Relaxed structures from a DFT study of randomly placed P atoms on Ti sites in Ti (P63/mmc); 6.2 per 100 lattice sites

They can include metastable forms, forms that only their symmetry keeps from distorting, and reference structures, such as a clean host or a free molecule. Many lattices were held, and may come from another functional. Learned potentials proposed many of the starting structures, and made any amorphous part.

A periodic cell (12 P and 180 Ti atoms), relaxed in PBEsol with the lattice free:
192
Lattice="11.5639 -0.023 9.046 -5.763 -10.0086 9.0471 5.7553 -9.9496 -8.9879" pbc="T T T"
Ti 5.78 -11.673 -5.619
Ti 4.359 -9.089 -5.626
Ti 7.224 -9.225 -5.417
Ti 2.729 -13.337 -3.468
Ti 4.557 -10.542 -3.384
Ti 8.86 -8.236 -3.397
Ti 5.417 -13.181 -3.31
Ti 7.217 -11.165 -3.297
Ti 5.8 -8.146 -3.281
Ti 9.945 -10.848 -3.189
Ti 2.933 -8.387 -3.248
Ti 4.466 -5.857 -2.877
Ti 2.986 -11.532 -1.291
P 5.549 -11.488 -1.291
Ti 7.331 -9.397 -1.271
P 10.004 -9.147 -1.229
P 2.828 -16.555 -1.1
Ti 1.598 -14.126 -1.092
P 1.751 -9.306 -1.088
Ti 2.449 -6.827 -1.079
Ti 1.354 -4.056 -1.095
Ti 7.096 -13.584 -1.002
Ti 11.595 -11.246 -0.953
Ti 13.156 -9.098 -1.025
Ti 4.509 -8.964 -0.961
Ti 8.69 -6.969 -0.96
P 6.145 -6.86 -1.037
Ti 4.18 -3.982 -1.008
Ti 4.414 -13.939 -0.893
Ti 9.057 -11.567 -0.522
Ti 0.081 -8.228 0.573
Ti 4.448 -6.111 0.791
Ti 6.987 -15.711 0.981
Ti 4.392 -11.194 1.029
Ti 6.949 -11.07 0.981
Ti 11.485 -8.431 1.019
Ti 2.885 -18.21 1.124
Ti 1.485 -15.771 1.135
Ti 11.384 -13.231 1.148
Ti 8.838 -8.968 1.111
Ti 6.188 -8.292 1.107
Ti 10.231 -5.87 1.139
Ti 0.023 -18.295 1.233
Ti 4.242 -15.75 1.152
Ti -0.071 -13.296 1.191
Ti 2.755 -13.198 1.2
Ti 1.418 -10.748 1.152
Ti 15.868 -10.721 1.171
Ti 2.843 -8.346 1.158
Ti 14.471 -8.214 1.243
Ti 1.498 -5.806 1.174
Ti 7.234 -5.693 1.196
Ti 2.744 -3.351 1.243
Ti -0.098 -3.292 1.23
Ti 5.892 -3.274 1.185
Ti 1.473 -0.739 1.167
Ti 8.463 -13.522 1.318
P 5.744 -13.447 1.333
P 10.59 -10.821 1.426
Ti 13.091 -10.767 1.38
Ti 8.842 -11.552 3.075
Ti 4.453 -9.206 3.188
Ti 8.647 -6.838 3.156
Ti 4.491 -4.27 3.226
Ti 8.547 -16.581 3.328
Ti 12.964 -14.239 3.35
Ti 1.356 -9.088 3.288
Ti 5.748 -6.622 3.325
Ti 4.367 -19.226 3.422
Ti 2.826 -16.628 3.402
Ti 6.945 -14.287 3.448
Ti 4.202 -13.992 3.422
Ti 5.895 -11.763 3.364
Ti 2.841 -11.517 3.414
Ti 7.302 -9.301 3.393
Ti -1.391 -9.115 3.368
Ti -0.049 -6.558 3.367
Ti 9.889 -4.353 3.375
P -1.477 -4.152 3.422
P 7.236 -4.184 3.384
Ti 2.96 -1.707 3.403
Ti 0.013 -16.655 3.471
Ti 10.146 -14.208 3.514
Ti 1.37 -14.12 3.509
Ti 11.645 -11.856 3.528
Ti -0.02 -11.766 3.547
Ti 10.439 -9.258 3.503
Ti 11.59 -6.762 3.481
Ti 2.853 -6.494 3.464
Ti 5.854 -1.771 3.51
Ti 5.702 -16.787 3.591
Ti -1.366 -14.16 3.598
Ti 14.592 -11.647 3.578
Ti 13.111 -8.995 3.558
Ti 14.552 -6.542 3.594
Ti 1.255 -4.19 3.558
Ti 2.955 -8.354 5.537
Ti 8.713 -8.279 5.537
Ti 3.013 -3.449 5.541
Ti 4.208 -15.696 5.621
Ti 8.55 -13.338 5.58
Ti 10.057 -10.993 5.604
Ti 4.384 -10.785 5.581
Ti 0.034 -8.261 5.565
Ti 5.794 -8.323 5.556
Ti 7.384 -5.816 5.577
Ti 8.595 -3.36 5.603
Ti 11.506 -3.228 5.574
Ti 7.308 -0.822 5.648
Ti 8.607 -18.256 5.655
Ti 10.089 -15.897 5.715
Ti 12.922 -15.902 5.713
Ti 1.453 -15.797 5.723
Ti 7.224 -15.839 5.721
Ti -2.827 -13.313 5.658
Ti 5.645 -13.321 5.741
Ti 2.669 -13.202 5.746
Ti -1.44 -10.881 5.711
Ti 7.252 -10.892 5.686
Ti 1.394 -10.768 5.664
Ti 12.86 -10.71 5.684
Ti -2.806 -8.193 5.723
Ti 10.229 -5.905 5.674
Ti 4.331 -5.838 5.652
Ti 13.008 -5.756 5.718
Ti -1.597 -5.658 5.689
Ti 5.831 -3.435 5.653
Ti 5.759 -18.541 5.809
P -0.029 -13.4 5.784
Ti 11.569 -13.361 5.815
Ti 1.374 -5.754 5.915
Ti 11.714 -8.211 6.241
Ti 1.376 -9.055 7.846
Ti 5.809 -6.678 7.841
Ti 10.144 -19.06 7.932
Ti 5.711 -16.72 7.876
Ti 1.22 -14.336 7.945
Ti 4.157 -14.304 7.942
Ti 0.146 -11.756 7.913
Ti 8.704 -11.768 7.942
Ti 9.938 -9.352 7.864
Ti -1.454 -9.176 7.912
Ti 4.362 -9.191 7.887
Ti 7.235 -9.06 7.858
Ti -4.309 -9.038 7.911
Ti -0.291 -6.701 7.88
Ti 2.902 -6.679 7.934
Ti 8.94 -6.748 7.89
Ti 7.227 -4.167 7.939
Ti 4.185 -4.149 7.925
Ti 10.103 -4.115 7.911
Ti 11.535 -1.603 7.92
Ti 8.694 -16.615 7.995
Ti 11.658 -16.606 8
Ti 10.076 -14.16 7.967
Ti 7.133 -14.136 7.998
Ti -2.95 -11.628 7.982
Ti 5.663 -11.645 7.981
Ti 2.96 -11.525 7.963
Ti 11.668 -11.477 8.005
P 11.531 -6.298 7.975
Ti 8.649 -1.681 7.958
Ti 2.844 -13.239 10.115
Ti 7.153 -10.813 10.112
Ti 2.925 -8.405 10.107
Ti 7.234 -5.969 10.087
Ti 4.384 -5.865 10.144
Ti 7.209 -15.91 10.221
Ti 5.599 -13.25 10.234
Ti -1.342 -10.896 10.18
P 4.301 -10.831 10.177
Ti 1.539 -10.712 10.194
Ti 5.729 -8.479 10.151
Ti 0.057 -8.288 10.177
Ti 8.685 -8.324 10.197
Ti 10.145 -5.723 10.239
Ti 10.13 -15.79 10.295
Ti 8.632 -13.373 10.253
Ti 10.141 -10.836 10.262
Ti 8.717 -3.335 10.263
Ti 7.132 -14.19 12.438
Ti 2.939 -11.827 12.368
Ti 8.586 -11.63 12.423
Ti 5.732 -11.513 12.385
Ti 4.206 -9.262 12.359
Ti 5.739 -6.772 12.377
Ti 1.408 -9.175 12.455
Ti 7.307 -9.108 12.461
Ti 8.705 -6.555 12.477
Ti 5.718 -8.42 14.627
Ti 4.285 -10.854 14.676
Ti 7.264 -10.803 14.72

A periodic cell (12 P and 180 Ti atoms), relaxed in PBEsol with the lattice free:
192
Lattice="-8.9637 9.9545 -4.4826 -3.0108 4.9859 13.5086 11.5774 9.6373 0.0228" pbc="T T T"
Ti -4.616 13.98 -3.359
Ti -7.331 8.815 -3.289
Ti -3.103 11.434 -3.334
Ti -6.042 11.5 -3.274
Ti -1.707 13.895 -3.28
Ti -0.252 16.394 -3.332
Ti 2.765 16.111 -3.197
Ti 1.426 18.563 -2.817
P -4.373 5.706 -1.261
Ti -3.121 8.043 -1.245
P 4.508 10.463 -1.156
Ti 7.052 10.664 -1.216
Ti 1.363 5.792 -1.132
Ti -0.164 8.226 -1.124
Ti 2.77 8.584 -1.119
Ti -7.76 10.485 -1.123
Ti -4.563 10.533 -1.126
P 1.019 10.519 -1.095
Ti 5.262 12.902 -1.104
Ti -0.059 13.011 -1.098
Ti -3.245 13.091 -1.079
Ti -6.108 13.173 -1.055
Ti -0.6 18.098 -1.072
Ti -1.668 5.694 -1.049
Ti -5.792 8.021 -0.986
Ti -1.645 10.638 -1.008
Ti 8.408 13.055 -1.049
Ti 2.632 13.664 -1.044
Ti 4.514 15.478 -1.01
Ti -1.794 15.57 -1.038
Ti 1.072 15.844 -1.018
P 3.048 17.638 -1.03
Ti 2.816 11.383 0.514
Ti 1.402 18.603 0.727
Ti 8.718 11.17 0.96
Ti -6.053 11.343 1.032
Ti -0.012 1.407 1.05
Ti 1.466 4.029 1.105
Ti -0.111 6.516 1.11
Ti 2.818 6.606 1.076
Ti -1.757 8.778 1.103
Ti 7.226 8.912 1.101
Ti 4.387 9.01 1.057
Ti -1.683 13.795 1.14
Ti -3.272 16.497 1.095
Ti -1.478 3.989 1.17
Ti -3.539 6.549 1.151
Ti 5.796 6.513 1.164
Ti -7.432 8.936 1.212
Ti -4.474 9.055 1.196
Ti 1.326 9.11 1.16
Ti -0.045 11.435 1.165
Ti -8.818 11.475 1.191
Ti -3.16 11.541 1.219
Ti 5.769 11.512 1.189
Ti -4.493 13.95 1.231
Ti 1.08 13.93 1.244
Ti -7.506 13.962 1.204
Ti 6.708 14.063 1.18
Ti 2.73 16.131 1.221
Ti -0.334 16.41 1.233
Ti -1.744 18.899 1.205
Ti 4.171 13.825 1.291
P 5.415 16.309 1.254
Ti 4.033 10.804 3.167
Ti 8.406 13.076 3.229
Ti -1.675 5.742 3.294
Ti -0.129 8.217 3.322
Ti 2.766 8.211 3.335
Ti -1.597 10.671 3.316
Ti 7.075 10.655 3.341
Ti -6.068 13.089 3.334
Ti 2.472 18.038 3.311
Ti 1.131 20.496 3.339
Ti 0.052 3.171 3.358
Ti 1.317 5.671 3.354
Ti 4.208 5.679 3.355
Ti -5.733 8.11 3.378
Ti 5.606 8.266 3.378
Ti -7.413 10.74 3.447
Ti 9.941 10.696 3.354
P -8.898 13.129 3.392
P -3.13 13.11 3.4
Ti 2.777 13.355 3.437
Ti -4.711 15.623 3.405
Ti -1.978 15.551 3.37
Ti 4.329 15.664 3.428
Ti -3.294 18.131 3.39
Ti -0.383 18.124 3.435
Ti -3.027 8.151 3.484
Ti -4.518 10.799 3.467
Ti -0.465 13.117 3.468
Ti 1.007 15.578 3.453
P -4.388 5.733 3.613
Ti 1.245 10.959 3.552
Ti 5.547 13.241 3.859
Ti -4.571 13.847 5.547
Ti -1.272 3.914 5.646
Ti 2.825 6.509 5.621
Ti -0.073 6.608 5.579
Ti 4.199 9.043 5.593
Ti 1.362 9.083 5.586
Ti -1.442 9.172 5.627
Ti 5.85 11.266 5.647
Ti 8.654 11.283 5.618
Ti -9.001 11.485 5.577
Ti -2.921 11.59 5.614
P -0.294 11.584 5.599
Ti 3.132 11.707 5.623
Ti 1.241 13.714 5.595
Ti -7.455 13.812 5.595
Ti -10.24 13.955 5.611
Ti 2.51 16.289 5.59
Ti -6.132 16.427 5.624
Ti 4.159 18.459 5.596
Ti 1.159 18.774 5.643
Ti -2.893 6.487 5.685
Ti -4.427 9.06 5.708
Ti 7.538 13.776 5.721
Ti -1.799 14.023 5.675
P 3.918 14.167 5.679
Ti 5.843 16.042 5.747
Ti -0.416 16.368 5.685
Ti -3.245 16.473 5.705
Ti -1.784 18.855 5.732
Ti -4.68 18.954 5.65
Ti -5.948 11.39 5.758
Ti -0.238 21.209 5.753
Ti 5.519 13.269 7.503
Ti 1.263 10.852 7.674
Ti -1.41 5.595 7.837
Ti -7.556 10.718 7.778
Ti -0.265 13.131 7.78
Ti -9.051 13.173 7.846
Ti 1.314 5.601 7.889
Ti -2.955 8.214 7.877
Ti -0.125 8.157 7.897
Ti 2.746 8.22 7.876
Ti -6.04 8.433 7.891
Ti -4.386 10.682 7.922
Ti -1.525 10.749 7.87
Ti 4.23 10.691 7.872
Ti -6.092 13.147 7.922
Ti -3.222 13.23 7.911
Ti 2.715 13.401 7.929
Ti -4.731 15.616 7.896
Ti 0.96 15.577 7.889
Ti -7.625 15.664 7.885
Ti 4.089 15.766 7.863
Ti -6.214 18.159 7.875
Ti -1.864 20.645 7.934
Ti 7.165 10.671 7.971
Ti 8.808 12.927 7.953
Ti -3.345 18.13 7.953
Ti 2.443 18.134 7.961
Ti 1.031 20.489 8.037
Ti -1.74 15.75 8.075
Ti -0.281 18.09 8.075
Ti -0.49 23.071 8.133
Ti 6.911 15.602 8.317
Ti 4.541 14.047 10.019
Ti 2.522 16.328 10.047
Ti -2.708 6.489 10.105
Ti 1.328 9.122 10.084
Ti -6.001 11.167 10.097
Ti -8.765 11.441 10.139
Ti 2.799 11.473 10.053
Ti 5.671 11.476 10.129
Ti -0.098 11.591 10.139
Ti 7.347 13.6 10.135
Ti -4.688 13.915 10.136
Ti -7.58 13.985 10.075
Ti -1.642 13.958 10.131
Ti 1.13 14.04 10.105
P 5.242 16.532 10.115
Ti -1.81 18.903 10.122
Ti 0.015 6.559 10.176
Ti -4.455 8.727 10.159
Ti -1.566 9.054 10.151
Ti -3.128 11.451 10.169
Ti -3.201 16.333 10.205
Ti 3.863 18.634 10.221
P 1.098 18.811 10.262
Ti -0.265 16.454 10.789
Ti 6.859 15.638 11.897
Ti 2.786 13.183 12.236
Ti -3.101 8.231 12.421
Ti -0.137 8.247 12.396
Ti 4.185 10.668 12.425
Ti 1.303 10.793 12.374
Ti 5.666 13.198 12.402
Ti -1.499 5.713 12.454

A periodic cell (12 P and 180 Ti atoms), relaxed in PBEsol with the lattice free:
192
Lattice="1.4321 -2.6304 13.3379 -12.5899 -7.7304 -0.0011 7.1038 -13.0675 -4.4244" pbc="T T T"
Ti -2.789 -19.007 -3.373
Ti -5.499 -19.165 -3.295
Ti 1.487 -16.586 -3.329
Ti 5.451 -13.914 -3.277
Ti -1.248 -16.501 -3.197
P 2.835 -14.352 -3.225
Ti 4.425 -11.238 -3.241
Ti -4.018 -16.234 -3.108
Ti 0.297 -13.691 -3.109
Ti 2.619 -12.33 -1.459
Ti 2.937 -6.965 -1.26
Ti -5.564 -11.845 -1.24
Ti -1.329 -9.344 -1.249
Ti -2.711 -17.562 -1.075
Ti -5.448 -17.436 -1.103
Ti -6.983 -15.009 -1.104
Ti 1.426 -14.953 -1.067
Ti -1.414 -14.687 -1.076
Ti 1.424 -9.744 -1.092
Ti -7.048 -9.493 -1.072
Ti -4.02 -9.494 -1.135
Ti -2.761 -6.969 -1.142
Ti 0.197 -6.943 -1.087
Ti 1.388 -4.453 -1.102
Ti -4.045 -20.101 -1.03
Ti 0.1 -17.526 -0.951
Ti 5.835 -12.395 -1.022
Ti -2.888 -12.222 -1.011
Ti 4.475 -9.794 -1.015
Ti 4.092 -14.445 -0.915
Ti -8.195 -12.379 -0.898
Ti 0.041 -12.339 -0.553
Ti -4.019 -14.961 -0.522
P -8.164 -14.182 1.042
Ti -5.712 -13.454 0.979
Ti -9.743 -11.102 1.041
Ti -1.451 -10.748 1.046
Ti 3.097 -8.663 0.963
P -4.074 -16.909 1.124
Ti -1.589 -16.28 1.105
Ti 2.487 -13.642 1.126
Ti 4.278 -11.555 1.059
Ti -4.139 -11.054 1.096
Ti -5.542 -8.454 1.061
Ti 0.25 -8.458 1.135
Ti 1.856 -6.072 1.127
Ti -4.121 -5.826 1.14
Ti 0.021 -3.392 1.066
Ti -2.711 -19.096 1.211
Ti -6.568 -16.341 1.22
Ti 1.488 -16.277 1.211
P -0.038 -14.185 1.188
Ti 5.697 -14.022 1.225
Ti -6.843 -10.967 1.2
Ti -11.293 -8.604 1.244
Ti -8.454 -8.506 1.151
Ti -7.116 -5.981 1.154
Ti -1.134 -5.9 1.15
Ti -5.482 -19.057 1.256
Ti 1.593 -10.997 1.319
Ti -2.647 -8.197 1.28
Ti -2.459 -13.376 1.445
Ti -2.784 -3.478 1.707
Ti -4.138 -15.009 2.785
Ti -8.238 -12.401 2.965
Ti -0.186 -12.296 3.026
Ti 4.421 -9.8 3.231
P -0.994 -4.423 3.2
Ti -3.972 -20.363 3.349
Ti -0.054 -17.471 3.287
Ti -2.76 -17.413 3.348
Ti 4.033 -14.932 3.251
Ti -5.209 -12.306 3.308
P -2.661 -11.552 3.251
Ti -9.668 -9.719 3.345
Ti -4.066 -9.337 3.277
Ti 3.198 -7.158 3.267
Ti -5.49 -6.842 3.308
Ti 1.515 -4.533 3.281
P -1.433 -19.684 3.414
Ti -1.197 -15.025 3.412
Ti -6.675 -14.812 3.431
Ti 1.421 -14.557 3.428
Ti 5.775 -12.388 3.357
Ti -6.876 -9.373 3.409
Ti -1.174 -9.38 3.367
Ti 1.532 -9.209 3.385
Ti -8.438 -7.085 3.416
Ti -2.774 -6.231 3.401
P -4.492 -4.323 3.416
Ti -0.275 -2.037 3.417
Ti 2.671 -17.347 3.495
Ti 3 -12.266 3.533
Ti -0.154 -6.818 3.818
Ti -5.419 -17.74 3.882
Ti -2.689 -13.469 4.895
Ti -2.686 -3.545 5.04
Ti -6.905 -11.167 5.345
Ti 1.352 -11.098 5.342
Ti -3.944 -16.049 5.422
Ti -2.556 -8.276 5.431
P -5.426 -19.682 5.546
Ti 5.679 -14.134 5.459
Ti -8.082 -13.648 5.482
Ti 0.197 -13.598 5.534
Ti -9.661 -11.289 5.494
Ti -1.287 -11.117 5.526
Ti -4.058 -10.987 5.453
Ti -11.257 -8.813 5.484
P 0.114 -8.756 5.527
Ti 1.826 -6.418 5.546
Ti 0.029 -4.13 5.522
Ti -4.155 -21.913 5.6
Ti -2.982 -18.93 5.569
Ti -0.051 -18.877 5.65
Ti 1.319 -16.361 5.626
Ti -5.304 -13.655 5.632
Ti 4.702 -11.217 5.557
Ti 3.107 -8.892 5.551
Ti -5.437 -8.401 5.582
Ti -7.14 -6.129 5.624
Ti -4.397 -5.723 5.644
Ti 4.321 -16.529 5.686
P -1.865 -5.902 5.733
Ti -1.329 -16.494 5.786
Ti 3.01 -14.052 5.791
Ti -8.514 -8.453 5.879
Ti -6.802 -16.081 5.953
Ti -5.399 -17.801 7.241
Ti -0.181 -6.888 7.317
Ti 2.864 -12.005 7.539
Ti -1.495 -14.572 7.574
Ti -2.892 -12.241 7.559
Ti -0.027 -2.185 7.633
Ti -1.409 -20.074 7.714
Ti -5.548 -11.978 7.749
Ti -6.952 -9.644 7.696
Ti -4.075 -9.533 7.749
Ti -1.341 -9.384 7.663
Ti 1.409 -9.416 7.673
Ti 1.518 -4.684 7.693
Ti -1.722 -4.39 7.714
Ti -4.089 -20.192 7.84
Ti 7.019 -15.126 7.758
P -6.795 -14.35 7.804
Ti 5.669 -12.561 7.75
Ti -8.249 -12.194 7.763
Ti -9.866 -9.836 7.789
Ti 3.276 -7.201 7.756
Ti -3.005 -6.982 7.801
Ti -2.841 -17.535 7.943
Ti 2.793 -17.411 7.87
Ti -4.264 -15.034 7.879
Ti 1.251 -14.916 7.889
Ti 0.172 -12.29 7.871
Ti 4.407 -9.845 7.868
Ti -5.936 -6.971 7.882
Ti 0.09 -17.445 8.04
Ti 4.298 -15.156 8.24
Ti -6.648 -16.155 9.681
Ti -8.484 -8.365 9.68
Ti -5.506 -18.892 9.813
Ti 2.723 -13.611 9.826
Ti -1.35 -11.139 9.812
Ti -2.62 -13.685 9.882
Ti 1.648 -11.101 9.908
Ti 1.532 -6.263 9.876
Ti -1.351 -6.098 9.902
Ti 0.023 -3.727 9.922
Ti -1.418 -16.251 9.98
Ti -5.574 -13.598 9.961
Ti -9.76 -11.368 9.996
Ti -7.008 -11.073 10.005
Ti 2.985 -8.664 9.951
Ti -5.576 -8.584 9.969
Ti -2.74 -8.63 10.004
Ti 0.097 -8.623 9.963
Ti -4.259 -5.995 10.043
Ti -8.223 -13.838 10.069
Ti 4.423 -11.49 10.08
Ti -4.108 -11.149 10.059
Ti 0.121 -14.006 10.217
Ti -4.03 -16.533 10.319
Ti -9.765 -9.695 12.198
Ti -7.035 -9.518 12.19
Ti -4.197 -9.466 12.249
Ti -5.693 -6.995 12.221
Ti -2.764 -7.022 12.212
Ti -0.027 -6.968 12.23
Ti 1.391 -4.488 12.218
Ti -8.376 -12.153 12.256
Ti -1.515 -4.59 12.359
